Relaxed structures: amorphous SiO2/HfO2 with an oxide layer of 50% Eu and 50% Gd

Each slab has the added oxide between SiO2 below and HfO2 above. Learned potentials melted, quenched and relaxed it. DFT then relaxed only its middle, for up to 12 steps.

A slab (Eu4Gd4Hf24O108Si24), relaxed in r2SCAN:
164
Lattice="10.5 0 0 0 10.5 0 0 0 29" pbc="T T F"
O 8.038 7.598 5.066
O 9.515 9.741 5.089
O 1.297 8.131 5.152
O 1.598 0.231 5.316
O 1.614 5.299 5.269
O 8.597 4.931 5.452
O 6.602 9.758 5.545
O 2.584 2.646 5.566
Si 0.568 9.525 5.649
Si 8.099 9.102 5.696
O 4.185 0.449 6.027
Si 8.619 6.443 6.03
Si 1.216 6.733 5.993
Si 2.69 1.112 6.149
O 0.085 3.268 6.064
Si 1.607 3.85 6.074
O 10.165 6.702 6.432
Si 9.147 3.828 6.528
O 7.977 2.748 6.694
Si 5.559 10.349 6.685
O 2.138 6.81 7.328
O 8.351 9.051 7.308
O 0.426 9.484 7.276
O 6.371 1.012 7.432
O 7.773 6.522 7.403
O 2.039 4.202 7.592
O 2.243 1.185 7.718
O 9.152 0.88 7.893
Si 7.746 1.691 7.889
O 5.19 9.317 7.917
O 9.245 4.48 8.036
Si 9.56 9.828 8.063
Si 2.451 5.575 8.34
Si 8.066 5.465 8.584
O 4.051 5.562 8.586
O 6.657 4.666 8.663
Si 2.682 0.439 9.165
Si 4.963 8.942 9.42
O 3.366 9.433 9.441
O 7.383 1.897 9.456
Si 5.404 5.685 9.465
O 5.45 7.403 9.638
O 9.339 9.425 9.637
O 1.633 5.879 9.704
O 1.193 0.346 9.832
O 3.623 1.386 10.106
O 8.448 5.873 10.103
O 5.915 10.034 10.263
Si 6.682 0.959 10.571
O 5.369 5.149 10.95
Si 1.095 5.77 11.217
Si 9.048 9.724 11.194
O 10.431 4.632 11.259
Si 1.201 0.431 11.443
O 5.633 1.885 11.39
Si 8.833 4.93 11.406
O 8.02 0.498 11.482
Si 4.063 1.191 11.757
O 8.007 3.624 11.791
O 0.339 7.146 11.765
O 2.709 10.473 11.926
O 0.876 1.939 11.977
O 8.498 8.444 12.01
O 10.43 10.081 11.983
O 2.302 5.498 12.225
O 3.396 2.583 12.47
Gd 5.414 3.958 12.686
O 8.672 5.943 12.704
Si 9.507 7.33 12.683
O 4.798 0.484 13.124
O 3.834 7.462 13.136
Si 1.9 2.38 13.205
Gd 8.637 2.173 13.388
Si 3.04 6.121 13.56
Eu 3.509 9.359 13.932
O 1.232 3.56 13.998
O 2.038 1.011 14.062
O 6.785 2.88 14.121
O 4.032 4.972 14.11
O 9.749 7.851 14.194
O 7.878 0.445 14.529
O 1.89 6.465 14.742
Gd 5.746 1.208 15.092
Gd 7.809 8.973 15.171
O 5.5 9.443 15.519
O 2.137 9.123 15.749
Hf 0.586 7.78 15.839
Eu 1.5 4.474 15.977
O 3.866 2.154 16.052
Eu 1.736 0.826 16.2
O 0.169 2.454 16.313
O 9.716 9.323 16.316
O 10.293 5.969 16.36
O 5.816 0.901 17.723
Eu 4.442 9.188 17.679
O 3.117 4.254 17.757
O 3.139 7.282 17.79
O 3.188 0.629 17.936
O 5.785 7.329 17.934
Hf 4.36 2.403 17.957
O 5.64 4.134 18
O 8.524 7.621 17.99
O 0.553 7.789 17.987
O 0.577 0.52 18.146
Hf 9.933 2.39 18.141
O 0.554 4.238 18.119
O 8.546 3.869 18.344
Hf 9.679 5.862 18.348
O 8.547 0.912 18.373
Hf 4.408 5.827 18.356
Hf 9.671 9.424 18.407
Hf 6.875 0.513 19.453
Hf 6.953 4.219 19.518
Hf 1.918 7.595 19.497
Hf 7.075 7.612 19.463
Hf 1.988 0.515 19.584
O 3.051 2.419 19.611
Hf 1.919 4.112 19.566
O 2.976 9.265 19.631
O 8.161 5.888 19.736
O 8.152 9.36 19.727
O 5.685 9.386 19.788
O 3.035 5.819 19.859
O 0.444 2.406 19.964
O 6.021 2.362 19.954
O 5.679 5.837 20.005
O 0.449 5.962 19.962
O 0.461 9.34 20.025
O 1.643 0.619 21.632
O 6.894 0.619 21.636
O 1.641 4.119 21.634
O 6.893 4.119 21.638
O 1.643 7.619 21.63
O 6.895 7.618 21.636
O 4.365 0.619 21.828
O 9.615 0.619 21.824
O 4.363 4.117 21.828
O 9.613 4.12 21.828
O 4.367 7.618 21.827
O 9.614 7.62 21.828
Hf 0.229 2.37 22.115
Hf 5.481 2.369 22.12
Hf 0.229 5.871 22.114
Hf 5.48 5.867 22.119
Hf 0.23 9.369 22.113
Hf 5.481 9.369 22.118
Hf 2.893 0.617 23.218
Hf 8.146 0.618 23.219
Hf 2.892 4.117 23.218
Hf 8.143 4.118 23.222
Hf 2.894 7.618 23.215
Hf 8.144 7.619 23.221
O 1.598 2.371 23.59
O 4.04 2.368 23.645
O 6.85 2.371 23.595
O 9.291 2.367 23.642
O 1.597 5.873 23.589
O 4.038 5.867 23.64
O 6.848 5.87 23.594
O 9.291 5.869 23.643
O 1.599 9.372 23.588
O 4.04 9.367 23.641
O 6.849 9.371 23.593
O 9.292 9.369 23.641

A slab (Eu4Gd4Hf24O108Si24), relaxed in r2SCAN:
164
Lattice="10.5 0 0 0 10.5 0 0 0 29" pbc="T T F"
O 3.55 8.438 5.018
O 6.117 7.909 5.08
O 0.806 8.001 5.212
O 8.722 7.001 5.251
O 2.307 5.9 5.459
Si 2.321 7.546 5.64
O 5.354 0.035 5.677
O 6.654 5.325 5.72
Si 4.986 8.916 5.705
Si 7.18 6.887 5.81
O 6.625 2.439 6.082
Si 10.06 7.42 6.117
O 7.717 10.283 6.546
Si 6.469 0.862 6.602
O 0.992 3.598 6.653
Si 6.401 3.985 6.663
Si 1.484 5.181 6.708
O 0.138 6.085 6.877
O 4.889 4.062 7.232
O 9.618 8.591 7.168
O 7.299 7.582 7.296
O 2.421 7.739 7.255
O 4.834 8.659 7.311
Si 8.091 9.01 7.533
O 7.447 4.266 7.862
O 2.571 5.163 7.934
Si 1.266 2.675 7.988
O 0.709 1.144 8.1
Si 3.432 8.661 8.105
O 2.777 10.134 8.098
O 6.251 1.048 8.227
O 2.889 2.609 8.179
Si 3.678 4.028 8.299
Si 1.423 10.474 8.926
O 7.776 9.474 9.027
Si 7.676 4.926 9.346
O 0.614 9.177 9.323
Si 7.089 0.386 9.441
O 0.733 3.282 9.389
O 3.554 8.153 9.626
O 8.256 1.424 9.822
O 4.096 4.069 9.902
O 9.21 5.285 9.868
O 6.721 6.179 9.857
O 7.241 3.732 10.342
O 1.567 0.769 10.387
O 6.23 0.058 10.749
Si 1.061 2.318 10.678
Si 3.625 8.201 11.246
Si 8.723 1.445 11.373
O 4.565 1.905 11.442
O 10.122 2.224 11.386
Si 3.789 3.363 11.406
Si 9.828 5.645 11.354
Si 6.244 6.572 11.384
Gd 0.248 9.113 11.4
O 2.223 2.967 11.522
O 4.656 6.954 11.544
O 9.803 7.187 11.622
O 4.071 9.701 11.727
O 8.9 10.403 11.777
Si 5.096 0.454 11.85
Si 7.434 3.877 11.924
O 0.6 4.92 12.124
O 2.211 8.159 12.053
O 7.016 7.681 12.2
O 7.67 2.325 12.341
O 6.471 5.143 12.299
O 8.873 4.57 12.414
O 4.131 4.202 12.7
O 5.806 0.309 13.301
Gd 7.571 9.46 13.328
Si 10.351 4.185 13.422
O 0.805 10.428 13.413
O 0.174 2.639 13.737
Hf 2.415 9.13 14.079
Eu 4.937 5.63 14.189
O 8.906 0.634 14.293
Si 10.492 1.081 14.28
O 3.867 7.7 14.308
O 3.423 0.162 14.592
O 10.137 5.006 14.738
O 7.001 9.702 15.43
Hf 5.204 0.18 15.468
O 6.752 5.315 15.647
O 1.62 8.534 15.753
O 0.182 1.092 15.881
O 4.23 5.442 16.238
O 9.48 8.774 16.154
Hf 8.726 10.492 16.3
O 5.716 1.758 16.445
Gd 8.82 5.244 16.522
Eu 3.5 7.551 16.552
O 4.74 9.367 16.843
Hf 5.852 5.24 17.519
Hf 0.419 8.65 17.671
O 10.005 6.716 17.774
O 7.435 3.687 17.939
O 9.971 3.725 17.855
O 7.409 6.639 18.013
O 9.87 10.471 17.973
O 7.399 0.194 18.065
Eu 0.806 1.744 18.054
O 2.327 3.393 18.142
O 2.057 7.28 18.238
O 1.948 10.172 18.15
Gd 6.239 8.615 18.339
Hf 6.205 2.048 18.377
O 4.8 6.749 18.412
Eu 1.071 5.221 18.471
O 5.075 3.81 18.725
O 4.512 1.397 19.239
O 9.879 8.626 19.518
Hf 3.445 3.245 19.716
Hf 8.762 3.588 19.677
Hf 8.761 6.853 19.686
O 4.552 8.931 19.687
Hf 3.159 10.396 19.71
Hf 8.773 10.488 19.711
O 9.797 1.78 19.768
Hf 3.391 7.23 19.825
O 9.992 5.241 20.022
O 7.314 1.837 20.124
O 2.629 5.231 20.144
O 2.153 1.685 20.209
O 7.473 8.73 20.179
O 7.478 5.216 20.25
O 2.133 8.706 20.334
O 3.383 10.475 21.848
O 3.38 3.486 21.854
O 8.629 3.483 21.853
O 3.381 6.974 21.853
O 8.63 6.98 21.852
O 8.636 10.477 21.852
O 0.85 3.478 22.043
O 6.101 3.48 22.047
O 0.851 6.977 22.044
O 6.102 6.978 22.049
O 6.106 10.476 22.041
O 0.856 10.478 22.051
Hf 1.967 1.73 22.333
Hf 7.219 1.73 22.329
Hf 1.97 5.229 22.335
Hf 7.219 5.229 22.335
Hf 1.97 8.727 22.331
Hf 7.222 8.727 22.334
Hf 4.632 3.478 23.439
Hf 9.881 3.478 23.438
Hf 4.633 6.976 23.441
Hf 9.884 6.977 23.438
Hf 4.635 10.475 23.433
Hf 9.883 10.477 23.44
O 3.336 1.73 23.804
O 8.584 1.732 23.805
O 3.337 5.235 23.813
O 8.588 5.235 23.811
O 3.339 8.729 23.803
O 8.59 8.73 23.81
O 0.526 1.73 23.862
O 5.777 1.725 23.854
O 0.531 5.226 23.861
O 5.781 5.225 23.864
O 0.532 8.726 23.86
O 5.782 8.73 23.861

A slab (Eu4Gd4Hf24O108Si24), relaxed in r2SCAN:
164
Lattice="10.5 0 0 0 10.5 0 0 0 29" pbc="T T F"
O 10.174 3.996 5.111
O 0.719 6.55 5.179
O 10.313 9.225 5.271
O 7.575 3.194 5.413
O 9.475 1.37 5.502
O 2.319 4.42 5.489
O 6.128 1.006 5.589
Si 0.816 5 5.743
Si 9.132 2.937 5.819
O 4.923 3.544 5.763
Si 0.765 8.012 5.882
O 2.261 8.677 5.942
O 4.152 6.164 6.031
Si 6.217 2.586 6.09
Si 10.264 0.127 6.156
O 5.412 8.695 6.165
O 3.888 0.28 6.342
Si 3.755 4.588 6.262
O 1.303 0.606 6.372
Si 5.433 10.312 6.483
Si 2.505 10.096 6.744
Si 4.936 7.294 6.908
O 0.504 5.069 7.341
O 9.269 3.171 7.423
O 6.242 6.45 7.355
O 0.287 7.834 7.427
O 9.679 10.195 7.618
O 6.409 2.52 7.715
O 3.454 4.271 7.826
O 8.171 8.088 7.776
O 6.099 10.469 7.966
Si 9.75 4.507 8.208
O 4.032 7.667 8.212
Si 9.619 8.668 8.176
O 8.523 5.543 8.335
Si 7.463 6.754 8.348
O 2.544 9.824 8.336
Si 6.594 1.3 8.776
Si 3.166 8.618 9.205
O 8.115 1.002 9.287
Si 3.135 4.118 9.425
O 10.143 4.257 9.729
O 2.356 2.702 9.831
O 2.048 5.259 9.804
O 9.886 8.466 9.756
O 7.018 6.963 9.886
O 1.937 7.94 9.979
O 5.745 1.772 10.059
O 4.149 9.263 10.327
O 4.402 4.438 10.402
O 10.447 1.511 10.632
Si 8.877 1.165 10.72
Si 0.747 4.946 10.694
Si 0.534 7.921 10.774
Si 1.352 2.299 11.101
O 0.293 6.367 11.319
Si 6.378 2.059 11.529
O 7.994 2.324 11.461
Si 7.076 6.985 11.503
O 8.506 10.293 11.607
O 0.964 3.765 11.778
O 6.247 8.578 11.773
Si 4.484 8.655 11.786
Si 4.925 4.641 11.953
O 6.137 5.777 12.026
O 3.983 7.206 12.095
O 0.54 8.743 12.14
O 2.035 1.406 12.214
O 6.124 0.66 12.309
O 5.717 3.252 12.299
O 8.409 7.218 12.286
Si 7.154 9.904 12.418
O 4.03 9.601 13.009
O 3.906 4.723 13.187
Gd 1.785 10.108 13.335
Eu 10.181 7.282 13.896
O 7.149 9.665 13.98
Eu 3.756 6.681 14.297
O 1.962 7.861 14.509
Gd 5.085 10.254 15.01
O 2.796 0.325 15.245
O 8.411 7.453 15.163
O 0.207 9.467 15.186
O 10.346 5.58 15.45
Gd 3.337 2.894 15.644
O 5.312 1.816 15.705
O 2.929 5.113 15.732
Eu 8.454 9.597 15.784
O 8.444 1.409 15.921
O 4.237 8.335 15.88
Hf 2.207 9.091 16.214
Eu 8.234 5.687 16.361
O 1.284 3.169 16.602
O 6.352 4.259 16.582
Hf 6.92 2.279 16.737
Hf 1.282 5.206 16.747
O 6.372 9.765 16.849
O 1.462 7.374 17.443
Gd 10.346 1.657 17.49
O 8.767 3.444 17.605
O 1.118 10.08 17.727
O 3.971 3.439 17.768
O 6.525 6.757 17.75
O 3.609 9.868 17.759
Hf 5.167 8.502 17.927
O 4.017 6.718 17.956
O 9.201 6.957 17.968
O 9.094 10.065 17.961
Hf 5.195 5.085 18.115
Hf 10.467 8.515 18.447
O 6.885 1.66 18.663
O 1.662 5.025 18.792
O 1.493 1.742 19.075
Hf 2.776 3.221 19.391
O 6.679 4.862 19.417
Hf 2.635 6.839 19.407
Hf 7.816 6.848 19.43
O 6.672 8.738 19.37
Hf 2.568 10.407 19.378
Hf 7.792 10.425 19.408
Hf 8.136 3.443 19.491
O 1.412 8.522 19.797
O 3.977 8.504 19.848
O 3.847 1.504 19.927
O 9.146 1.596 19.858
O 3.962 5.053 19.91
O 9.134 5.115 19.947
O 9.118 8.528 19.974
O 2.737 3.317 21.53
O 7.988 3.319 21.535
O 2.729 6.803 21.533
O 7.979 6.803 21.535
O 2.736 10.307 21.532
O 7.988 10.307 21.533
O 0.012 3.309 21.725
O 5.263 3.312 21.727
O 0.005 6.805 21.729
O 5.255 6.811 21.734
O 0.012 10.304 21.721
O 5.258 10.308 21.728
Hf 4.147 1.562 22.016
Hf 9.399 1.556 22.015
Hf 4.142 5.06 22.02
Hf 9.389 5.056 22.02
Hf 4.142 8.559 22.02
Hf 9.393 8.555 22.017
Hf 1.479 3.308 23.113
Hf 6.73 3.311 23.117
Hf 1.474 6.804 23.117
Hf 6.725 6.809 23.12
Hf 1.478 10.304 23.113
Hf 6.728 10.308 23.114
O 0.331 1.554 23.54
O 2.77 1.56 23.481
O 5.582 1.56 23.543
O 8.021 1.561 23.482
O 0.324 5.055 23.547
O 2.766 5.057 23.491
O 5.574 5.06 23.549
O 8.015 5.06 23.496
O 0.327 8.557 23.545
O 2.766 8.556 23.488
O 8.018 8.556 23.486
O 5.577 8.563 23.55

A slab (Eu4Gd4Hf24O108Si24), relaxed in r2SCAN:
164
Lattice="10.5 0 0 0 10.5 0 0 0 29" pbc="T T F"
O 3.506 0.895 5.042
O 6.03 0.002 5.169
O 0.724 1.404 5.192
O 8.492 1.073 5.27
O 3.828 8.836 5.481
Si 4.524 10.298 5.705
Si 2.151 1.126 5.925
Si 9.848 1.529 6.049
O 1.508 7.546 6.042
Si 7.138 0.727 6.115
O 7.426 4.479 6.098
O 4.62 3.964 6.154
O 1.972 4.996 6.251
O 9.909 5.659 6.332
O 9.697 3.078 6.456
Si 2.565 8.672 6.525
O 1.912 10.171 6.646
O 6.497 2.115 6.685
Si 0.924 6.165 6.716
O 2.488 2.455 6.821
Si 6.124 3.7 6.757
Si 3.104 3.962 6.821
Si 8.919 4.444 6.804
O 4.598 0.019 7.343
O 7.571 10.186 7.298
O 9.974 0.565 7.362
O 3.237 8.404 7.999
Si 8.942 10.105 8.18
O 6.092 4.233 8.3
O 3.309 4.565 8.286
O 0.801 6.593 8.285
O 8.658 4.427 8.422
O 9.435 8.549 8.415
Si 4.135 9.627 8.628
Si 7.31 4.266 9.284
Si 10.469 7.621 9.257
O 0.92 3.627 9.405
O 8.9 0.39 9.572
Si 2.469 4.009 9.634
O 5.26 8.935 9.613
O 3.209 10.495 9.6
O 7.511 2.755 9.846
O 3.147 2.549 9.95
Eu 9.932 2.235 10.222
O 9.668 6.591 10.191
O 0.762 8.658 10.219
O 7.321 5.379 10.418
O 5.827 0.619 10.533
Si 2.79 1.139 10.617
O 1.183 0.754 10.898
Si 6.715 1.86 10.943
O 2.738 4.921 10.992
Si 8.729 5.76 11.143
Si 5.75 9.53 11.087
O 7.342 9.306 11.518
Si 0.785 9.671 11.5
O 9.403 4.311 11.633
O 5.715 2.885 11.696
O 7.99 1.401 11.837
O 3.518 1.188 12.055
O 9.83 9.959 12.183
O 8.39 6.615 12.439
O 4.9 9.219 12.388
Si 8.275 10.342 12.352
Si 2.522 4.664 12.613
O 1.795 9.215 12.602
Si 4.551 2.286 12.682
O 1.171 3.72 12.697
Si 10.135 3.875 13.136
O 3.673 3.589 13.151
O 9.505 2.532 13.656
O 2.427 5.856 13.665
O 7.269 4.563 13.826
Si 8.309 5.799 13.833
O 7.875 0.021 13.909
O 5.219 1.617 13.971
O 9.872 5.225 14.066
Gd 3.316 9.236 14.196
Gd 7.424 2.419 14.589
O 7.809 6.835 14.917
O 2.387 0.502 14.985
Gd 7.059 8.891 15.202
Eu 3.427 2.419 15.44
Gd 1.438 6.023 15.726
Eu 0.325 10.282 15.676
O 1.587 8.418 15.754
O 4.991 8.48 15.814
O 1.817 3.817 16.017
O 5.344 3.433 16.086
O 8.272 3.651 16.12
Eu 6.584 5.251 16.062
O 8.99 9.024 16.068
O 2.934 6.738 17.443
O 10.431 1.836 17.546
O 7.019 7.115 17.538
O 3.48 1.78 17.596
O 10.476 7.094 17.635
O 6.881 9.631 17.637
O 6.959 1.886 17.746
O 10.429 4.422 17.845
O 0.137 9.685 17.838
Hf 5.195 8.458 17.869
O 3.42 9.48 17.88
Hf 8.704 3.138 18.043
Hf 1.602 3.199 18.026
O 3.462 4.21 18.017
Hf 8.786 8.378 17.983
O 6.87 4.437 18.058
Hf 1.721 8.299 18.078
Hf 5.2 3.079 18.185
Hf 6.955 0.501 19.247
O 5.075 6.896 19.178
Hf 3.423 0.474 19.282
Hf 10.48 0.579 19.307
Hf 3.357 5.728 19.279
Hf 10.412 5.795 19.33
O 1.706 1.675 19.434
Hf 6.913 5.892 19.386
O 8.733 1.642 19.497
O 8.682 6.936 19.486
O 5.17 1.6 19.554
O 1.656 6.949 19.614
O 8.688 9.633 19.629
O 1.625 4.408 19.737
O 5.253 9.612 19.683
O 5.18 4.433 19.821
O 8.705 4.41 19.752
O 1.717 9.653 19.776
O 3.436 0.301 21.41
O 6.94 0.302 21.412
O 10.441 0.303 21.406
O 3.428 5.553 21.403
O 6.932 5.552 21.399
O 10.443 5.552 21.403
O 3.439 3.025 21.603
O 6.944 3.027 21.6
O 10.442 3.026 21.605
O 3.435 8.277 21.604
O 6.937 8.276 21.595
O 10.436 8.277 21.598
Hf 1.69 4.143 21.891
Hf 5.189 4.142 21.884
Hf 8.693 4.141 21.887
Hf 1.685 9.394 21.891
Hf 5.187 9.394 21.894
Hf 8.688 9.394 21.89
Hf 3.441 1.556 22.994
Hf 6.942 1.559 22.994
Hf 10.442 1.555 22.994
Hf 3.433 6.804 22.988
Hf 6.934 6.806 22.983
Hf 10.436 6.808 22.988
O 1.688 0.263 23.366
O 5.19 0.264 23.367
O 8.695 0.263 23.364
O 1.692 2.705 23.421
O 5.193 2.706 23.414
O 8.691 2.706 23.421
O 1.686 5.514 23.365
O 5.183 5.513 23.353
O 8.686 5.515 23.354
O 1.682 7.956 23.418
O 5.187 7.953 23.416
O 8.683 7.956 23.415

A slab (Eu4Gd4Hf24O108Si24), relaxed in r2SCAN:
164
Lattice="10.5 0 0 0 10.5 0 0 0 29" pbc="T T F"
O 4.682 3.587 5.181
O 3.889 1.062 5.266
O 7.399 4.626 5.293
O 5.248 6.187 5.259
O 4.439 8.883 5.356
O 2.062 2.992 5.618
O 0.279 1.008 5.698
Si 5.783 4.693 5.677
Si 3.622 2.554 5.904
O 9.86 3.636 5.87
O 9.553 6.292 6.027
O 8.658 9.953 5.954
Si 5.192 7.603 6.054
Si 4.602 10.347 6.063
O 6.201 0.14 6.23
Si 0.587 2.57 6.19
Si 8.778 4.847 6.194
O 6.732 8.081 6.331
O 0.325 8.695 6.465
Si 10.162 10.208 6.495
Si 7.301 9.563 6.733
Si 10.303 7.266 7.119
O 5.727 4.439 7.269
O 4.367 7.405 7.424
O 3.867 2.398 7.524
O 4.069 10.345 7.608
O 8.222 4.952 7.74
O 1.017 6.368 7.735
O 0.714 2.523 7.806
O 10.142 0.188 8.05
O 7.586 9.566 8.336
Si 6.739 4.906 8.427
O 9.318 7.638 8.363
Si 4.22 1.172 8.55
Si 10.347 1.604 8.817
Si 4.479 6.776 8.897
O 5.801 1.418 9.04
O 3.224 5.748 9.004
O 6.021 6.21 9.027
O 8.714 1.983 9.078
Si 1.726 6.348 9.145
Si 8.632 8.752 9.344
O 6.821 3.767 9.564
O 1.696 7.911 9.616
Si 7.16 2.177 9.673
O 3.199 1.085 9.779
O 0.859 5.431 10.145
O 0.622 1.553 10.208
O 9.941 9.288 10.208
O 4.379 7.603 10.305
O 7.659 8.355 10.565
Si 0.829 8.663 10.773
Si 1.992 1.018 10.869
O 7.213 1.806 11.243
O 1.745 9.928 11.293
Si 0.676 5.805 11.706
Si 4.535 7.133 11.872
O 0.587 7.463 11.856
Si 7.136 8.719 12.065
O 6.183 10.056 12.078
O 2.394 1.745 12.222
O 9.793 5.158 12.239
O 4.624 5.554 12.241
O 6.08 7.497 12.361
Si 6.423 1.125 12.506
O 1.922 5.334 12.591
O 3.55 7.976 12.835
O 5.033 1.824 12.878
Gd 3.648 3.65 12.979
O 8.159 8.671 13.271
Eu 3.009 10.231 13.537
O 7.473 1.132 13.767
Si 9.695 4.916 13.857
O 8.117 4.51 14.113
Eu 6.397 5.926 14.071
O 1.224 9.1 14.089
O 10.275 3.424 14.263
Eu 1.915 7.007 14.271
O 10.405 6.058 14.684
Hf 8.47 2.46 14.822
O 2.444 3.797 14.816
O 4.955 4.474 14.856
O 2.181 1.089 15.179
Eu 7.798 9.231 15.407
O 9.917 1.252 15.585
Hf 1.065 2.55 15.61
O 6.695 7.298 15.713
O 3.194 9.251 15.682
O 5.745 10.133 15.808
Gd 0.785 9.814 16.081
O 2.945 6.312 16.177
Hf 3.652 4.434 16.302
O 7.547 2.832 16.393
O 9.544 8.286 16.483
Si 4.467 9.571 16.582
O 1.821 3.253 17.339
O 4.458 2.949 17.623
O 4.593 8.297 17.646
O 7.927 10.422 17.607
Gd 6.414 1.593 17.709
O 4.335 0.236 17.82
O 1.325 8.332 17.837
O 4.572 5.539 17.931
Gd 6.422 6.859 17.906
O 1.362 0.527 17.95
O 1.151 5.799 18.023
O 8.403 5.827 17.951
Hf 10.043 7.069 17.981
Hf 2.872 6.997 18.236
Hf 2.903 1.766 18.367
O 6.618 3.309 19.208
O 9.931 3.384 19.183
O 9.752 8.498 19.326
O 6.554 8.531 19.37
Hf 4.824 4.283 19.512
Hf 1.108 4.399 19.478
Hf 8.318 4.48 19.484
Hf 1.129 9.715 19.472
Hf 8.22 9.861 19.457
Hf 4.777 9.54 19.561
O 2.908 3.244 19.721
O 3.02 8.508 19.66
O 6.37 0.524 19.886
O 6.377 5.693 19.941
O 2.955 5.798 19.906
O 9.961 0.405 19.981
O 2.966 0.525 19.984
O 9.996 5.804 19.988
O 1.194 4.602 21.579
O 4.693 4.602 21.578
O 8.188 4.604 21.581
O 1.204 9.852 21.575
O 4.705 9.852 21.58
O 8.2 9.854 21.576
O 1.197 1.882 21.769
O 4.698 1.88 21.776
O 8.197 1.884 21.772
O 1.198 7.131 21.773
O 4.7 7.131 21.775
O 8.199 7.132 21.774
Hf 2.947 0.768 22.059
Hf 6.448 0.767 22.062
Hf 9.947 0.769 22.055
Hf 2.948 6.018 22.06
Hf 6.447 6.017 22.063
Hf 9.947 6.018 22.061
Hf 1.194 3.353 23.162
Hf 4.694 3.355 23.164
Hf 8.194 3.354 23.166
Hf 1.201 8.606 23.161
Hf 4.702 8.605 23.165
Hf 8.201 8.605 23.162
O 6.438 4.649 23.539
O 9.94 4.649 23.535
O 2.943 4.652 23.536
O 2.952 9.903 23.536
O 6.453 9.901 23.538
O 9.95 9.901 23.528
O 2.942 2.21 23.584
O 6.446 2.207 23.59
O 9.947 2.206 23.586
O 2.95 7.461 23.584
O 6.452 7.457 23.59
O 9.951 7.459 23.589

A slab (Eu4Gd4Hf24O108Si24), relaxed in r2SCAN:
164
Lattice="10.5 0 0 0 10.5 0 0 0 29" pbc="T T F"
O 6.337 0.711 5.14
O 6.951 3.549 5.071
O 4.456 2.57 5.441
O 8.089 6.135 5.396
O 9.718 8.455 5.453
Si 6.037 2.273 5.582
O 7.079 8.586 5.623
O 1.895 8.942 5.605
O 0.237 0.528 5.747
Si 7.242 4.876 6.043
Si 8.378 7.651 5.988
Si 0.393 9.435 6.046
O 2.039 2.406 6.078
O 3.613 6.975 6.132
O 4.548 9.423 6.112
Si 6.135 9.835 6.062
O 5.799 5.492 6.436
Si 3.227 8.515 6.46
O 9.952 2.892 6.569
Si 0.662 1.818 6.654
Si 3.451 2.865 6.697
O 3.433 4.455 6.979
Si 4.321 5.8 7.003
O 6.229 2.314 7.18
O 8.01 4.345 7.387
O 8.595 7.397 7.576
O 6.647 10.227 7.559
O 0.296 9.447 7.66
Si 8.977 3.139 7.851
O 2.76 8.645 8.034
O 3.767 2.085 8.114
Si 6.831 1.205 8.18
O 0.946 1.65 8.264
O 8.358 1.677 8.282
O 4.397 6.359 8.499
Si 1.286 8.733 8.721
O 0.512 7.299 8.898
Si 9.4 7.419 8.945
O 9.811 3.611 9.163
O 1.955 3.942 9.407
O 5.972 1.321 9.517
Si 0.806 2.855 9.453
Si 4.385 1.768 9.611
O 9.223 8.913 9.621
O 8.64 6.345 9.919
O 3.622 0.429 10.13
Si 4.451 6.73 10.071
O 4.315 8.348 10.204
O 1.686 9.223 10.207
O 5.925 6.119 10.49
O 4.286 2.894 10.716
Si 3.258 9.491 10.704
Si 7.349 6.673 10.923
Si 8.412 9.253 10.928
O 7.103 8.309 10.951
O 0.621 2.607 11.075
O 3.393 6.145 11.154
O 8.389 0.348 11.339
Eu 2.615 3.97 11.536
Eu 9.646 4.388 11.732
O 0.822 5.504 12.318
O 7.954 6.104 12.293
O 3.188 9.391 12.311
O 9.07 8.849 12.425
Si 8.681 10.409 12.904
Gd 2.394 7.092 13.023
O 8.695 3.374 13.566
O 7.253 10.249 13.631
O 9.848 0.405 13.882
O 2.664 2.416 13.911
Eu 2.873 0.181 14.117
O 2.926 5.037 14.054
O 1.292 8.918 14.084
Eu 7.792 7.435 14.151
O 6.392 2.251 14.269
O 6.542 4.998 14.33
O 4.24 7.507 14.414
Si 7.349 3.61 14.456
Si 6.488 0.705 14.765
Si 2.353 3.709 14.858
Si 0.053 9.585 14.858
O 5.056 10.466 14.862
O 9.388 8.534 15.136
O 0.838 3.626 15.418
Gd 4.753 5.561 15.532
Gd 9.755 2.159 15.729
O 0.636 0.239 15.872
O 7.435 0.534 16.043
O 7.891 3.531 16.001
O 6.583 7.48 15.975
Hf 4.701 8.66 16.013
O 3.239 3.859 16.273
O 3.004 9.741 16.276
O 4.012 7.073 17.061
O 0.66 2.056 17.681
O 6.025 5.332 17.698
O 8.605 5.569 17.706
O 5.701 9.306 17.72
Hf 1.788 0.165 17.755
O 8.63 1.956 17.814
O 0.536 9.015 17.835
O 6.066 2.137 17.888
O 1.037 5.388 17.918
O 8.264 9.013 17.921
Hf 1.997 3.582 17.974
Hf 7.466 3.767 18.013
Hf 7.406 7.18 17.953
Hf 7.268 0.314 18.092
Gd 2.056 7.418 18.106
O 3.112 1.691 18.327
O 3.001 9.492 18.864
O 3.624 4.038 19.095
Hf 4.761 2.192 19.335
Hf 10.017 5.533 19.317
Hf 9.945 1.972 19.399
Hf 4.861 5.571 19.377
Hf 4.712 8.881 19.435
Hf 9.784 9.008 19.383
O 8.854 3.798 19.509
O 8.809 7.201 19.524
O 8.674 0.289 19.641
O 0.769 0.325 19.732
O 3.638 7.101 19.672
O 6.179 7.271 19.653
O 5.804 0.306 19.775
O 0.892 3.634 19.803
O 6.103 3.815 19.837
O 0.747 7.259 19.881
O 4.926 2.019 21.469
O 10.177 2.018 21.462
O 4.927 5.518 21.47
O 10.177 5.519 21.464
O 4.928 9.018 21.469
O 10.178 9.018 21.465
O 2.205 2.014 21.665
O 7.453 2.014 21.665
O 2.205 5.514 21.663
O 7.454 5.515 21.664
O 2.206 9.014 21.661
O 7.455 9.013 21.665
Hf 1.093 0.264 21.948
Hf 1.092 3.764 21.948
Hf 1.092 7.264 21.947
Hf 6.342 0.263 21.954
Hf 6.341 3.764 21.953
Hf 6.341 7.264 21.953
Hf 8.93 2.013 23.048
Hf 8.929 5.513 23.049
Hf 3.678 2.012 23.054
Hf 3.677 5.513 23.053
Hf 3.677 9.012 23.052
Hf 8.93 9.012 23.051
O 4.973 0.266 23.426
O 10.224 0.267 23.421
O 4.973 3.765 23.427
O 10.224 3.765 23.42
O 4.973 7.267 23.427
O 10.225 7.266 23.422
O 2.533 0.263 23.476
O 7.785 0.263 23.477
O 2.532 3.764 23.475
O 7.784 3.764 23.475
O 2.532 7.263 23.474
O 7.784 7.263 23.478
